Relaxed structures: Pnnm CuSe2(010) on P63/mmc V2AlC(0001)

3 cells of CuSe2(010) on 8 of V2AlC(0001), with [100] along [1-100]; the film is strained by +2.7% and −0.4% in the plane and −1.3% along its normal. The learned potential PET-MAD placed the film on the substrate, for up to three pairs of terminations. DFT then relaxed up to 6 Å on each side of the interface, with the rest of the substrate held and the rest of the film rigid, and the same atoms of each slab alone.

The interface (16 Al, 16 C, 12 Cu, 24 Se and 32 V atoms), relaxed in r2SCAN+rVV10:
100
Lattice="0 4.9878 0 -11.5189 0 0 0 0 38.4" pbc="T T F"
Al -11.517 1.667 7.59
Al -8.638 1.667 7.59
Al -5.758 1.667 7.59
Al -2.878 1.667 7.59
Al -10.078 4.161 7.59
Al -7.198 4.161 7.59
Al -4.318 4.161 7.59
Al -1.438 4.161 7.59
V -10.078 0.833 9.794
V -7.199 0.833 9.794
V -4.319 0.833 9.794
V -1.439 0.833 9.794
V -8.639 3.327 9.794
V -5.759 3.327 9.794
V -2.879 3.327 9.794
V 0.001 3.327 9.794
C -8.639 0.004 10.918
C -5.759 0.004 10.918
C -2.88 0.004 10.918
C 0 0.004 10.918
C -10.079 2.497 10.918
C -7.199 2.497 10.918
C -4.319 2.497 10.918
C -1.44 2.497 10.918
V -8.639 1.665 12.05
V -5.759 1.665 12.05
V -2.879 1.665 12.05
V 0 1.665 12.05
V -10.079 4.159 12.05
V -7.199 4.159 12.05
V -4.319 4.159 12.05
V -1.44 4.159 12.05
Al -10.079 0.831 14.198
Al -7.199 0.831 14.198
Al -4.32 0.831 14.198
Al -1.44 0.831 14.198
Al -8.639 3.325 14.198
Al -5.76 3.325 14.198
Al -2.88 3.325 14.198
Al 0 3.325 14.198
V -8.628 1.684 16.348
V -2.89 1.684 16.348
V -10.085 4.164 16.342
V -1.434 4.164 16.342
V -5.759 1.664 16.361
V 0 1.67 16.387
V -7.213 4.158 16.362
V -4.306 4.158 16.362
C -8.65 0.012 17.447
C -2.868 0.012 17.447
C -5.759 4.962 17.435
C 0 0.003 17.467
C -10.072 2.514 17.462
C -7.18 2.506 17.486
C -4.339 2.506 17.486
C -1.446 2.514 17.462
V -10.061 0.835 18.586
V -7.208 0.832 18.573
V -4.31 0.832 18.573
V -1.457 0.835 18.587
V -8.655 3.331 18.566
V -2.863 3.331 18.567
V -5.759 3.367 18.608
V 0 3.353 18.607
Se -8.609 1.723 20.367
Se -2.909 1.723 20.367
Se -10.084 4.189 20.436
Se -1.435 4.189 20.436
Se -5.759 0.76 20.476
Cu 0.001 1.487 20.762
Cu -7.627 4.157 20.97
Cu -3.891 4.159 20.972
Se -5.758 2.954 21.819
Se 0 1.023 23.164
Se -7.796 0.382 23.269
Se -3.721 0.383 23.269
Se 0.001 3.618 23.988
Cu -5.759 1.895 24.076
Cu -9.554 2.045 24.128
Cu -1.963 2.046 24.129
Se -7.74 3.502 24.699
Se -3.778 3.502 24.699
Se -9.597 1.01 26.392
Se -5.758 1.01 26.392
Se -1.918 1.01 26.392
Cu -7.681 4.465 27.122
Cu -3.842 4.465 27.122
Cu -0.002 4.465 27.122
Se -9.6 2.926 27.737
Se -5.761 2.926 27.737
Se -1.921 2.926 27.737
Se -7.681 0.332 29.64
Se -3.841 0.332 29.64
Se -0.002 0.332 29.64
Cu -9.604 1.988 29.992
Cu -5.764 1.988 29.992
Cu -1.924 1.988 29.992
Se -7.685 3.321 30.889
Se -3.845 3.321 30.889
Se -0.005 3.321 30.889

The strained slab of Pnnm CuSe2(010) alone (12 Cu and 24 Se atoms), relaxed in r2SCAN+rVV10:
36
Lattice="0 4.9878 0 -11.5189 0 0 0 0 24" pbc="T T F"
Se -9.603 0.836 6.652
Se -5.763 0.835 6.653
Se -1.924 0.835 6.653
Cu -7.684 4.474 7.534
Cu -3.844 4.474 7.534
Cu -0.004 4.475 7.534
Se -9.603 2.853 7.884
Se -5.763 2.852 7.886
Se -1.924 2.853 7.885
Se -7.681 0.448 9.797
Se -3.841 0.448 9.797
Se -0.002 0.448 9.797
Cu -9.601 1.986 10.46
Cu -5.761 1.987 10.46
Cu -1.922 1.987 10.46
Se -7.681 3.527 11.146
Se -3.841 3.527 11.146
Se -0.002 3.527 11.146
Se -9.597 1.026 12.844
Se -5.758 1.026 12.844
Se -1.918 1.026 12.844
Cu -7.681 4.481 13.575
Cu -3.842 4.481 13.575
Cu -0.002 4.481 13.575
Se -9.6 2.942 14.19
Se -5.761 2.942 14.19
Se -1.921 2.942 14.19
Se -7.681 0.348 16.093
Se -3.841 0.348 16.093
Se -0.002 0.348 16.093
Cu -9.604 2.004 16.445
Cu -5.764 2.004 16.445
Cu -1.924 2.004 16.445
Se -7.685 3.336 17.342
Se -3.845 3.336 17.342
Se -0.005 3.336 17.342
